Relaxed point defects in Al7As5S3 (Pmc21)

Each is one defect in a periodic cell, named by the atoms that it adds and removes. Nearby atoms may have rearranged, and its site needn't be the most stable one. Unless it was free, the lattice is the bulk crystal's, which may come from another functional.

Ge in place of one As atom (Al56As39GeS24, charge +1, atomic moments summing to 1 μB), relaxed in r2SCAN+rVV10:
120
Lattice="0 -13.6622 0 0 -6.8311 12.8752 -15.5458 0 0" pbc="T T T"
Al -13.781 -9.188 0.069
Al -1.764 -9.196 0.056
Al -13.781 -2.361 0.069
Al -1.764 -2.372 0.059
As -3.639 -12.552 2.365
As -11.898 -12.523 2.388
Ge -7.811 -12.49 2.414
S -13.678 -9.154 2.398
S -1.878 -9.175 2.386
As -9.812 -9.093 2.376
As -5.759 -9.116 2.361
As -11.846 -5.676 2.386
As -7.77 -5.693 2.37
As -3.692 -5.707 2.379
S -1.863 -2.361 2.389
S -13.673 -2.335 2.398
As -9.8 -2.261 2.372
As -5.726 -2.292 2.366
S -15.541 -12.327 2.507
S -15.534 -5.509 2.513
Al -5.661 -11.449 3.115
Al -7.746 -14.883 3.174
Al -3.684 -14.867 3.154
Al -11.848 -14.84 3.163
Al -9.871 -11.42 3.159
Al -11.848 -8.001 3.162
Al -7.781 -8 3.166
Al -3.704 -8.03 3.154
Al -9.794 -4.59 3.162
Al -5.735 -4.61 3.16
Al -13.793 -11.283 3.294
Al -1.751 -11.298 3.286
Al -13.777 -4.464 3.289
Al -1.759 -4.489 3.284
As -11.858 -14.792 5.612
As -7.773 -14.799 5.607
As -3.688 -14.804 5.601
As -9.815 -11.38 5.605
As -5.758 -11.402 5.567
S -13.678 -11.314 5.62
S -1.881 -11.325 5.609
As -11.859 -7.959 5.611
As -7.78 -7.978 5.593
As -3.7 -7.975 5.6
As -9.794 -4.556 5.595
As -5.751 -4.561 5.593
S -13.667 -4.488 5.617
S -1.878 -4.499 5.61
S -0.002 -14.997 5.723
S -0.007 -8.164 5.725
Al -9.821 -15.91 6.373
Al -5.727 -15.913 6.367
Al -11.852 -12.471 6.385
Al -7.788 -12.489 6.382
Al -3.708 -12.483 6.364
Al -9.816 -9.069 6.382
Al -5.749 -9.082 6.361
Al -7.773 -5.679 6.38
Al -3.708 -5.652 6.37
Al -11.839 -5.64 6.381
Al -13.782 -16.02 6.507
Al -1.763 -16.03 6.502
Al -13.785 -9.184 6.51
Al -1.771 -9.195 6.502
S -13.671 -15.993 8.835
S -1.877 -16.002 8.828
As -9.795 -15.932 8.819
As -5.755 -15.931 8.81
As -11.854 -12.52 8.831
As -7.775 -12.511 8.809
As -3.697 -12.524 8.814
S -13.672 -9.164 8.838
S -1.873 -9.172 8.828
As -9.798 -9.098 8.821
As -5.75 -9.11 8.801
As -11.846 -5.689 8.834
As -7.769 -5.689 8.813
As -3.688 -5.7 8.82
S -15.543 -12.328 8.946
S -15.536 -5.495 8.938
Al -9.797 -18.251 9.59
Al -5.733 -18.253 9.569
Al -11.841 -14.841 9.595
Al -7.774 -14.812 9.599
Al -3.707 -14.846 9.582
Al -9.808 -11.412 9.593
Al -5.74 -11.419 9.588
Al -11.841 -8.014 9.597
Al -7.768 -7.99 9.597
Al -3.707 -8.025 9.581
Al -13.776 -18.124 9.721
Al -1.76 -18.134 9.711
Al -13.781 -11.297 9.726
Al -1.768 -11.304 9.716
As -5.717 -18.207 12.022
S -1.858 -18.158 12.039
S -13.668 -18.148 12.048
As -11.854 -14.794 12.045
As -7.776 -14.804 12.028
As -3.69 -14.8 12.033
As -9.794 -11.388 12.031
As -5.75 -11.398 12.024
S -1.876 -11.331 12.044
As -11.857 -7.964 12.046
As -7.767 -7.987 12.046
As -3.69 -7.978 12.031
As -9.798 -18.212 12.05
S -13.67 -11.321 12.054
S 0 -14.995 12.159
S -0.001 -8.167 12.161
Al -11.851 -19.309 12.817
Al -7.742 -19.323 12.756
Al -3.678 -19.321 12.793
Al -9.809 -15.894 12.816
Al -5.738 -15.894 12.799
Al -11.839 -12.472 12.811
Al -7.774 -12.506 12.816
Al -3.706 -12.482 12.804
Al -9.817 -9.078 12.808
Al -5.726 -9.092 12.803

Ge in place of one As atom (Al56As39GeS24, charge +3, atomic moments summing to 1 μB), relaxed in r2SCAN+rVV10:
120
Lattice="0 -13.6622 0 0 -6.8311 12.8752 -15.5458 0 0" pbc="T T T"
Al -13.822 -9.2 0.042
Al -1.768 -9.205 0.046
Al -13.802 -2.356 0.064
Al -1.764 -2.368 0.053
As -11.882 -12.532 2.383
As -7.772 -12.487 2.37
As -3.69 -12.538 2.372
S -13.703 -9.194 2.376
S -1.85 -9.189 2.378
Ge -9.73 -9.081 2.401
As -5.703 -9.109 2.366
As -11.834 -5.681 2.377
As -7.763 -5.653 2.372
As -3.682 -5.695 2.372
S -13.675 -2.352 2.394
As -9.801 -2.26 2.373
As -5.753 -2.257 2.363
S -1.869 -2.349 2.383
S -0.003 -12.365 2.499
S -15.537 -5.522 2.498
Al -11.853 -14.868 3.166
Al -3.686 -14.86 3.155
Al -7.779 -14.834 3.172
Al -9.84 -11.506 3.192
Al -5.712 -11.429 3.166
Al -11.95 -7.994 3.167
Al -7.663 -7.952 3.19
Al -3.649 -8.013 3.154
Al -9.797 -4.578 3.171
Al -5.704 -4.582 3.163
Al -13.811 -11.32 3.302
Al -1.757 -11.318 3.279
Al -13.798 -4.474 3.297
Al -1.747 -4.475 3.278
As -11.863 -14.794 5.61
As -7.78 -14.803 5.597
As -3.694 -14.807 5.601
As -9.803 -11.378 5.62
As -5.74 -11.392 5.601
S -13.692 -11.327 5.623
S -1.868 -11.329 5.603
As -11.853 -7.971 5.609
As -7.759 -7.969 5.615
As -3.684 -7.972 5.598
As -5.743 -4.557 5.594
S -13.675 -4.49 5.616
As -9.798 -4.547 5.6
S -1.867 -4.499 5.602
S -0.009 -14.992 5.702
S 0.001 -8.162 5.701
Al -9.823 -15.896 6.378
Al -5.737 -15.904 6.373
Al -11.875 -12.478 6.385
Al -7.761 -12.505 6.387
Al -3.686 -12.486 6.372
Al -9.806 -9.059 6.393
Al -5.716 -9.082 6.379
Al -7.774 -5.651 6.389
Al -11.847 -5.631 6.376
Al -3.691 -5.648 6.368
Al -13.802 -16.016 6.503
Al -1.761 -16.031 6.496
Al -13.803 -9.198 6.511
Al -1.754 -9.2 6.498
S -13.687 -15.991 8.83
S -1.867 -16.009 8.822
As -9.804 -15.931 8.819
As -5.747 -15.937 8.815
As -11.848 -12.51 8.838
As -7.775 -12.512 8.829
As -3.685 -12.532 8.818
S -13.683 -9.158 8.832
S -1.862 -9.177 8.823
As -9.801 -9.089 8.821
As -5.745 -9.106 8.815
As -11.857 -5.689 8.824
As -7.771 -5.682 8.818
As -3.688 -5.702 8.814
S -15.535 -12.34 8.929
S -15.542 -5.508 8.919
Al -9.81 -18.256 9.585
Al -5.723 -18.262 9.585
Al -3.689 -14.856 9.581
Al -11.854 -14.847 9.575
Al -7.773 -14.842 9.592
Al -9.806 -11.41 9.599
Al -5.72 -11.428 9.587
Al -11.855 -8.012 9.595
Al -7.765 -7.995 9.602
Al -3.685 -8.024 9.582
Al -13.794 -18.128 9.709
Al -1.755 -18.14 9.707
Al -13.793 -11.29 9.722
Al -1.751 -11.309 9.711
S -13.692 -18.157 12.041
As -9.811 -18.228 12.043
As -5.746 -18.225 12.024
S -1.867 -18.166 12.037
As -11.895 -14.776 12.041
As -3.692 -14.799 12.03
As -9.805 -11.373 12.035
As -5.748 -11.388 12.027
S -1.866 -11.329 12.039
As -11.867 -7.968 12.042
As -7.78 -7.978 12.031
As -3.695 -7.976 12.03
S -0.02 -14.979 12.14
As -7.767 -14.791 12.055
S -13.691 -11.318 12.052
S -0.01 -8.15 12.155
Al -9.847 -15.89 12.724
Al -11.877 -19.313 12.804
Al -7.769 -19.335 12.807
Al -3.693 -19.316 12.796
Al -5.721 -15.915 12.799
Al -11.859 -12.45 12.801
Al -7.781 -12.476 12.816
Al -3.692 -12.476 12.797
Al -9.825 -9.062 12.811
Al -5.738 -9.071 12.801

Ge in place of one As atom (Al56As39GeS24, charge +2, atomic moments summing to 1.6 μB), relaxed in r2SCAN+rVV10:
120
Lattice="0 -13.6622 0 0 -6.8311 12.8752 -15.5458 0 0" pbc="T T T"
Al -1.765 -9.202 0.047
Al -13.803 -9.202 0.051
Al -13.788 -2.353 0.066
Al -1.765 -2.365 0.052
As -11.879 -12.539 2.389
As -7.773 -12.488 2.371
As -3.691 -12.533 2.372
S -13.695 -9.194 2.385
S -1.859 -9.184 2.378
Ge -9.741 -9.1 2.401
As -5.712 -9.107 2.357
As -11.832 -5.682 2.379
As -3.685 -5.691 2.37
As -7.76 -5.641 2.363
S -13.668 -2.351 2.397
As -9.798 -2.26 2.372
As -5.752 -2.252 2.362
S -1.87 -2.346 2.383
S -0.005 -12.357 2.508
S -15.536 -5.514 2.506
Al -11.845 -14.865 3.171
Al -3.691 -14.853 3.151
Al -7.778 -14.818 3.17
Al -9.842 -11.487 3.199
Al -5.719 -11.418 3.162
Al -11.943 -7.988 3.18
Al -3.664 -8.007 3.15
Al -7.67 -7.927 3.167
Al -9.794 -4.567 3.17
Al -5.708 -4.566 3.159
Al -13.802 -11.322 3.305
Al -1.764 -11.313 3.28
Al -13.79 -4.472 3.3
Al -1.753 -4.472 3.277
As -11.856 -14.801 5.616
As -7.774 -14.809 5.595
As -3.694 -14.807 5.598
As -9.8 -11.389 5.629
As -5.742 -11.395 5.596
S -13.681 -11.33 5.626
S -1.872 -11.33 5.604
As -11.851 -7.973 5.619
As -7.767 -7.974 5.596
As -3.688 -7.972 5.594
As -9.795 -4.552 5.599
As -5.745 -4.563 5.59
S -13.668 -4.497 5.62
S -1.872 -4.498 5.602
S -0.004 -14.998 5.714
S -15.544 -8.168 5.711
Al -9.81 -15.903 6.379
Al -5.736 -15.911 6.37
Al -11.86 -12.485 6.391
Al -7.757 -12.514 6.386
Al -3.695 -12.488 6.37
Al -9.801 -9.071 6.392
Al -5.724 -9.084 6.368
Al -7.774 -5.661 6.384
Al -11.834 -5.634 6.382
Al -3.699 -5.649 6.367
Al -13.791 -16.021 6.508
Al -1.766 -16.03 6.496
Al -13.796 -9.201 6.515
Al -1.761 -9.2 6.496
S -13.677 -15.99 8.837
S -1.868 -16.006 8.823
As -9.798 -15.929 8.819
As -5.745 -15.937 8.81
As -11.847 -12.512 8.842
As -7.771 -12.509 8.824
As -3.687 -12.529 8.816
S -13.676 -9.157 8.837
S -1.868 -9.174 8.821
As -9.797 -9.089 8.82
As -5.75 -9.098 8.804
As -11.849 -5.686 8.832
As -7.769 -5.68 8.814
As -3.687 -5.699 8.813
S -15.537 -12.33 8.935
S -15.539 -5.501 8.929
Al -5.726 -18.252 9.582
Al -9.801 -18.244 9.592
Al -3.695 -14.851 9.578
Al -11.842 -14.844 9.584
Al -7.767 -14.825 9.584
Al -9.801 -11.403 9.596
Al -5.723 -11.412 9.581
Al -11.844 -8.007 9.598
Al -7.766 -7.982 9.602
Al -3.695 -8.019 9.578
Al -13.785 -18.127 9.717
Al -1.76 -18.138 9.709
Al -13.786 -11.29 9.725
Al -1.759 -11.305 9.711
S -13.679 -18.158 12.048
As -5.742 -18.225 12.021
S -1.868 -18.163 12.038
As -7.749 -14.782 12.039
As -3.685 -14.797 12.028
As -9.797 -11.375 12.032
As -5.74 -11.38 12.019
S -1.866 -11.327 12.04
As -11.856 -7.965 12.046
As -7.776 -7.974 12.03
As -3.692 -7.972 12.027
As -9.799 -18.222 12.051
S -0.006 -14.986 12.149
As -11.877 -14.78 12.053
S -13.68 -11.316 12.054
S -0.002 -8.155 12.16
Al -9.81 -15.879 12.726
Al -11.856 -19.31 12.813
Al -7.762 -19.336 12.811
Al -3.697 -19.315 12.796
Al -5.716 -15.916 12.792
Al -11.844 -12.451 12.803
Al -7.768 -12.472 12.808
Al -3.696 -12.475 12.795
Al -9.811 -9.066 12.811
Al -5.736 -9.068 12.8

Ge in place of one As atom (Al112As79GeS48, charge -1), relaxed in r2SCAN+rVV10:
240
Lattice="0 -13.6622 -12.8752 0 13.6622 -12.8752 15.5458 0 -12.8752" pbc="T T T"
As 11.849 -1.135 -33.02
S 13.661 2.338 -33.013
S 15.54 5.491 -32.884
Al 11.829 1.186 -32.255
Al 13.771 -2.362 -32.121
Al 13.77 4.467 -32.121
As 11.848 -5.7 -29.806
As 9.794 -2.278 -29.817
S 13.66 -2.342 -29.792
As 7.777 1.139 -29.829
As 11.845 1.133 -29.804
S 13.661 4.487 -29.793
S 15.542 1.332 -29.667
Al 9.803 -4.588 -29.036
Al 7.773 -1.155 -29.03
Al 11.828 -1.186 -29.032
Al 9.799 2.245 -29.031
Al 11.827 5.64 -29.031
Al 13.771 -4.474 -28.906
Al 13.769 2.357 -28.902
As 11.849 -7.97 -26.584
As 9.794 -4.56 -26.599
S 13.661 -4.49 -26.577
As 3.698 -1.134 -26.588
As 7.775 -1.143 -26.602
As 11.847 -1.134 -26.582
As 5.754 2.279 -26.623
As 9.786 2.275 -26.596
S 13.662 2.339 -26.575
As 7.77 5.68 -26.622
As 11.846 5.692 -26.582
S 13.662 9.171 -26.577
S 15.544 -8.18 -26.474
S 15.543 -1.339 -26.456
Al 7.772 -5.682 -25.816
Al 11.831 -5.648 -25.818
Al 5.744 -2.244 -25.818
Al 9.799 -2.25 -25.817
Al 3.731 1.192 -25.811
Al 7.758 1.158 -25.802
Al 11.822 1.191 -25.815
Al 5.742 4.583 -25.772
Al 9.789 4.588 -25.808
Al 11.828 8.015 -25.817
Al 13.777 -9.193 -25.688
Al 13.769 -2.36 -25.685
Al 13.771 4.471 -25.684
Al 13.772 11.3 -25.686
As 11.852 -12.527 -23.366
S 13.663 -9.176 -23.359
As 9.792 -9.111 -23.384
As 3.699 -5.705 -23.373
As 7.773 -5.694 -23.386
As 11.85 -5.706 -23.367
S 1.88 -2.359 -23.363
As 5.751 -2.278 -23.381
As 9.799 -2.291 -23.38
S 13.661 -2.34 -23.357
As 3.702 1.116 -23.364
As 7.77 1.122 -23.374
As 11.844 1.135 -23.365
S 13.687 4.492 -23.355
Ge 5.753 4.558 -23.372
As 9.81 4.565 -23.373
As 7.792 7.976 -23.374
As 11.849 7.964 -23.366
S 13.667 11.321 -23.357
S 0 1.32 -23.223
S 15.542 8.156 -23.232
Al 9.802 -11.421 -22.605
Al 7.771 -7.991 -22.598
Al 11.832 -8.026 -22.601
Al 5.743 -4.585 -22.606
Al 9.806 -4.595 -22.601
Al 3.706 -1.189 -22.603
Al 7.78 -1.162 -22.596
Al 11.827 -1.185 -22.599
Al 5.744 2.283 -22.61
Al 9.788 2.252 -22.609
Al 3.736 5.612 -22.614
Al 11.841 5.637 -22.602
Al 7.745 5.655 -22.601
Al 9.802 9.083 -22.6
Al 11.836 12.479 -22.597
Al 13.78 -11.305 -22.468
Al 1.774 -4.483 -22.472
Al 13.77 -4.47 -22.469
Al 1.784 2.366 -22.488
Al 13.772 2.358 -22.473
Al 13.77 9.187 -22.47
As 9.792 -11.392 -20.169
As 3.7 -7.97 -20.156
As 7.772 -7.98 -20.169
As 11.848 -7.97 -20.151
As 5.753 -4.56 -20.169
As 9.794 -4.561 -20.164
As 7.775 -1.149 -20.163
As 5.754 2.256 -20.155
As 9.788 2.275 -20.165
As 7.787 5.693 -20.156
As 5.751 9.097 -20.166
As 9.793 9.105 -20.16
As 7.772 12.511 -20.168
S 1.883 -4.498 -20.143
S 13.658 -4.491 -20.139
As 3.698 -1.139 -20.149
As 11.847 -1.135 -20.147
S 1.887 2.341 -20.147
S 13.662 2.338 -20.143
As 3.683 5.702 -20.144
As 11.851 5.694 -20.147
S 13.664 9.172 -20.14
S 0 -1.342 -20.013
Al 7.772 -12.515 -19.38
Al 5.743 -9.083 -19.38
Al 9.802 -9.084 -19.385
Al 7.771 -5.68 -19.378
Al 3.718 -5.649 -19.385
Al 11.829 -5.65 -19.379
Al 9.801 -2.252 -19.38
Al 5.744 -2.25 -19.384
Al 3.718 1.186 -19.383
Al 7.767 1.152 -19.371
Al 11.823 1.19 -19.383
Al 5.742 4.581 -19.415
Al 9.799 4.585 -19.377
Al 3.711 8.009 -19.381
Al 7.772 7.977 -19.372
Al 11.83 8.015 -19.383
Al 5.742 11.402 -19.386
Al 9.802 11.41 -19.38
Al 1.778 -2.365 -19.252
Al 13.77 4.469 -19.25
Al 13.769 -2.36 -19.249
Al 1.779 4.471 -19.25
As 9.796 -9.112 -16.951
As 7.773 -5.687 -16.952
As 5.753 4.552 -16.963
As 3.696 -12.532 -16.94
S 1.884 -9.18 -16.935
As 5.752 -9.109 -16.948
As 3.7 -5.699 -16.938
As 11.848 -5.702 -16.928
S 1.885 -2.346 -16.923
As 5.754 -2.281 -16.945
As 9.795 -2.281 -16.942
S 13.663 -2.344 -16.92
As 3.694 1.128 -16.929
As 7.777 1.136 -16.939
As 11.85 1.131 -16.93
S 1.881 4.484 -16.916
S 13.665 4.489 -16.921
As 9.797 4.551 -16.938
As 3.699 7.964 -16.927
As 7.773 7.975 -16.94
As 5.754 11.386 -16.947
S 0.001 -5.493 -16.8
S 0.001 8.168 -16.796
Al 5.745 -11.423 -16.167
Al 3.71 -8.02 -16.162
Al 7.778 -7.986 -16.16
Al 5.744 -4.589 -16.155
Al 9.801 -4.59 -16.157
Al 3.717 -1.191 -16.161
Al 7.773 -1.16 -16.153
Al 11.83 -1.189 -16.161
Al 5.743 2.247 -16.173
Al 9.804 2.242 -16.16
Al 3.721 5.637 -16.171
Al 11.831 5.641 -16.159
Al 7.769 5.671 -16.165
Al 5.744 9.078 -16.161
Al 3.718 12.475 -16.161
Al 1.779 -11.304 -16.026
Al 1.779 -4.477 -16.029
Al 13.771 -4.475 -16.03
Al 1.775 2.355 -16.03
Al 13.775 2.358 -16.032
Al 1.778 9.189 -16.031
S 1.889 -11.323 -13.702
As 3.698 -7.973 -13.73
As 5.751 -4.569 -13.72
As 9.788 -4.562 -13.722
S 1.887 -4.49 -13.703
As 7.773 -1.152 -13.723
As 3.699 -1.14 -13.71
As 11.849 -1.136 -13.71
S 1.88 2.333 -13.701
As 5.753 2.271 -13.732
As 9.794 2.269 -13.723
S 13.66 2.339 -13.705
As 3.699 5.694 -13.717
As 7.773 5.683 -13.732
As 5.754 9.107 -13.724
S 1.882 9.167 -13.702
S 0.001 5.487 -13.584
S 0 12.318 -13.584
Al 5.743 4.579 -12.953
Al 3.711 -5.666 -12.932
Al 7.771 -5.698 -12.926
Al 5.743 -2.262 -12.942
Al 9.804 -2.255 -12.942
Al 7.77 1.148 -12.941
Al 3.717 1.182 -12.949
Al 11.832 1.184 -12.941
Al 9.801 4.58 -12.947
Al 3.717 8.014 -12.949
Al 1.779 -9.187 -12.804
Al 1.773 -2.363 -12.811
Al 1.776 4.466 -12.819
Al 1.778 11.3 -12.815
S 1.833 -9.161 -10.48
As 3.678 -5.698 -10.483
S 1.867 -2.319 -10.484
As 5.752 -2.288 -10.505
As 9.803 -2.268 -10.505
As 3.701 1.13 -10.499
As 7.772 1.137 -10.511
S 1.888 4.484 -10.491
As 5.753 4.549 -10.515
S -0.001 -5.481 -10.363
S 0 1.33 -10.363
Al 5.742 -4.609 -9.735
Al 3.717 -1.192 -9.73
Al 7.771 -1.163 -9.723
Al 5.744 2.243 -9.729
Al 3.719 5.638 -9.729
Al 1.78 -4.458 -9.6
Al 1.776 2.353 -9.602
S 1.881 -4.487 -7.267
As 3.7 -1.139 -7.278
S 1.885 2.336 -7.275
As 5.753 2.272 -7.293
S -0.001 -1.339 -7.139
S 0.001 5.485 -7.148
Al 3.716 1.18 -6.511
Al 1.776 -2.363 -6.375
Al 1.776 4.464 -6.382
S 1.885 -2.343 -4.047
S 0.004 1.335 -3.922

Ge in place of one As atom (Al112As79GeS48, atomic moments summing to 0.5 μB), relaxed in r2SCAN+rVV10:
240
Lattice="0 -13.6622 -12.8752 0 13.6622 -12.8752 15.5458 0 -12.8752" pbc="T T T"
S 15.536 1.322 -36.107
As 11.851 -1.132 -33.023
S 13.661 2.344 -33.016
S 15.534 5.499 -32.889
Al 11.832 1.188 -32.256
Al 13.775 -2.356 -32.122
Al 13.764 4.473 -32.124
As 11.851 -5.698 -29.803
As 9.799 -2.278 -29.818
S 13.667 -2.34 -29.794
As 7.782 1.135 -29.83
As 11.852 1.132 -29.806
S 13.661 4.49 -29.795
S 15.543 8.167 -29.672
Al 9.807 -4.585 -29.033
Al 7.776 -1.161 -29.037
Al 11.834 -1.187 -29.035
Al 9.808 2.243 -29.039
Al 11.831 5.644 -29.032
Al 13.775 -4.471 -28.904
Al 13.775 2.36 -28.906
As 11.848 -7.969 -26.581
As 9.797 -4.563 -26.597
S 13.664 -4.493 -26.575
As 3.691 -1.151 -26.593
As 7.779 -1.162 -26.608
As 11.851 -1.137 -26.585
As 5.752 2.217 -26.635
As 9.799 2.274 -26.602
S 13.668 2.339 -26.578
As 7.765 5.667 -26.582
As 11.852 5.695 -26.582
S 13.664 9.171 -26.577
S 15.543 -8.175 -26.468
S 15.544 12.32 -26.458
Al 7.773 -5.68 -25.813
Al 11.834 -5.649 -25.814
Al 5.741 -2.25 -25.822
Al 9.809 -2.256 -25.819
Al 7.785 1.135 -25.83
Al 3.7 1.169 -25.836
Al 11.836 1.185 -25.819
Al 5.75 4.494 -25.811
Al 9.808 4.582 -25.809
Al 11.832 8.018 -25.815
Al 13.773 -9.193 -25.687
Al 13.774 -2.363 -25.686
Al 13.777 4.47 -25.685
Al 13.769 11.301 -25.686
As 11.844 -12.526 -23.368
S 13.662 -9.171 -23.358
As 9.789 -9.108 -23.383
As 3.697 -5.7 -23.369
As 7.772 -5.69 -23.382
As 11.846 -5.7 -23.362
S 1.875 -2.349 -23.36
As 5.749 -2.275 -23.384
As 9.797 -2.278 -23.381
S 13.661 -2.34 -23.357
As 3.664 1.123 -23.387
As 7.789 1.142 -23.4
As 11.852 1.136 -23.368
S 13.692 4.493 -23.356
As 9.829 4.569 -23.373
As 7.788 7.987 -23.368
As 11.854 7.968 -23.364
S 13.666 11.325 -23.357
Ge 5.753 4.632 -23.339
S 15.544 -5.49 -23.235
Al 5.728 2.21 -22.675
Al 9.8 -11.417 -22.601
Al 7.771 -7.988 -22.594
Al 11.828 -8.022 -22.599
Al 5.742 -4.587 -22.599
Al 9.8 -4.588 -22.596
Al 3.706 -1.196 -22.604
Al 7.773 -1.162 -22.598
Al 11.832 -1.183 -22.597
Al 9.812 2.261 -22.603
Al 3.676 5.627 -22.572
Al 11.859 5.646 -22.596
Al 7.799 5.677 -22.574
Al 9.812 9.087 -22.595
Al 11.834 12.481 -22.598
Al 13.769 -11.302 -22.47
Al 1.774 -4.478 -22.465
Al 13.77 -4.471 -22.466
Al 1.753 2.374 -22.475
Al 13.779 2.361 -22.47
Al 13.775 9.195 -22.467
As 9.794 -11.387 -20.164
As 7.769 -7.976 -20.163
As 5.752 -4.554 -20.159
As 9.787 -4.554 -20.158
As 3.698 -1.124 -20.154
As 7.769 -1.132 -20.169
As 5.751 2.313 -20.218
As 9.801 2.285 -20.165
As 5.749 9.101 -20.157
As 9.8 9.111 -20.159
As 7.773 12.513 -20.166
As 3.698 -7.964 -20.149
As 11.84 -7.964 -20.148
S 1.884 -4.488 -20.137
S 13.662 -4.49 -20.137
As 11.847 -1.132 -20.146
S 13.67 2.342 -20.141
S 1.875 2.35 -20.143
As 3.671 5.714 -20.118
As 7.794 5.705 -20.138
As 11.86 5.701 -20.143
S 13.671 9.176 -20.138
S 0.001 -1.333 -20.018
S 15.541 -1.331 -20.015
Al 7.775 -12.514 -19.383
Al 5.74 -9.079 -19.379
Al 9.797 -9.08 -19.379
Al 7.769 -5.68 -19.368
Al 3.714 -5.646 -19.375
Al 11.828 -5.642 -19.379
Al 5.741 -2.241 -19.384
Al 9.799 -2.242 -19.38
Al 3.715 1.206 -19.405
Al 7.771 1.176 -19.401
Al 11.836 1.19 -19.381
Al 5.74 4.616 -19.397
Al 9.814 4.593 -19.37
Al 3.703 8.028 -19.368
Al 7.779 7.997 -19.363
Al 11.838 8.022 -19.378
Al 5.741 11.41 -19.385
Al 9.807 11.416 -19.38
Al 1.774 -2.355 -19.25
Al 13.77 -2.359 -19.247
Al 1.76 4.478 -19.236
Al 13.776 4.471 -19.245
As 7.765 1.15 -16.963
As 5.752 4.559 -16.953
As 3.686 -12.535 -16.941
S 1.882 -9.174 -16.921
As 5.752 -9.117 -16.94
As 9.794 -9.11 -16.94
As 3.698 -5.707 -16.921
As 7.771 -5.699 -16.934
As 11.846 -5.698 -16.928
S 1.884 -2.342 -16.922
As 5.753 -2.28 -16.945
As 9.79 -2.278 -16.942
S 13.662 -2.34 -16.919
As 3.703 1.139 -16.946
As 11.846 1.132 -16.93
S 1.875 4.492 -16.909
S 13.667 4.49 -16.916
As 9.8 4.556 -16.934
As 3.696 7.972 -16.918
As 7.774 7.981 -16.934
As 5.751 11.387 -16.947
S 0.002 -5.493 -16.799
S 0.002 1.335 -16.8
S 15.542 1.334 -16.803
Al 5.742 -11.437 -16.191
Al 5.742 -4.59 -16.153
Al 9.8 -4.589 -16.156
Al 3.717 -1.185 -16.169
Al 7.77 -1.151 -16.164
Al 11.829 -1.188 -16.16
Al 9.8 2.245 -16.166
Al 5.742 2.254 -16.166
Al 3.714 5.645 -16.165
Al 11.837 5.646 -16.155
Al 7.773 5.678 -16.161
Al 5.743 9.082 -16.157
Al 3.711 12.471 -16.168
Al 3.716 -8.03 -16.146
Al 7.771 -8.001 -16.145
Al 1.768 -11.304 -16.032
Al 1.776 -4.474 -16.026
Al 13.77 -4.471 -16.03
Al 1.777 2.359 -16.034
Al 13.772 2.358 -16.03
Al 1.769 9.191 -16.027
S 1.875 -11.323 -13.706
As 3.711 -7.991 -13.687
As 5.751 -4.564 -13.716
As 9.787 -4.566 -13.72
S 1.889 -4.499 -13.697
As 3.698 -1.135 -13.716
As 7.77 -1.144 -13.731
As 11.845 -1.137 -13.71
S 1.881 2.336 -13.705
As 5.752 2.273 -13.728
As 9.789 2.271 -13.728
S 13.661 2.338 -13.703
As 3.699 5.696 -13.712
As 7.771 5.686 -13.729
As 5.751 9.103 -13.721
S 1.871 9.161 -13.698
S 0.001 -1.343 -13.586
S 0.003 5.491 -13.585
Al 3.718 -5.661 -12.924
Al 7.767 -5.692 -12.921
Al 5.741 -2.252 -12.944
Al 9.799 -2.253 -12.945
Al 3.714 1.184 -12.945
Al 7.77 1.152 -12.936
Al 11.828 1.185 -12.944
Al 5.742 4.582 -12.946
Al 9.8 4.581 -12.946
Al 3.711 8.015 -12.945
Al 1.763 -9.193 -12.797
Al 1.774 -2.365 -12.814
Al 1.776 4.468 -12.817
Al 1.767 11.292 -12.813
S 1.811 -9.158 -10.469
As 3.683 -5.696 -10.475
S 1.875 -2.328 -10.486
As 5.751 -2.282 -10.506
As 9.799 -2.268 -10.507
As 3.7 1.133 -10.495
As 7.771 1.14 -10.506
S 1.885 4.488 -10.488
As 5.751 4.554 -10.509
S 0.004 1.33 -10.361
S -0.001 8.164 -10.358
Al 5.74 -4.597 -9.721
Al 3.715 -1.189 -9.727
Al 7.772 -1.161 -9.721
Al 5.743 2.246 -9.725
Al 3.715 5.642 -9.725
Al 1.769 -4.459 -9.591
Al 1.776 2.358 -9.597
S 1.872 -4.484 -7.26
As 3.696 -1.137 -7.277
S 1.88 2.341 -7.269
As 5.752 2.273 -7.287
S 0.003 5.492 -7.142
Al 3.71 1.183 -6.514
Al 1.769 -2.357 -6.373
Al 1.776 4.47 -6.374
S 1.876 -2.341 -4.045
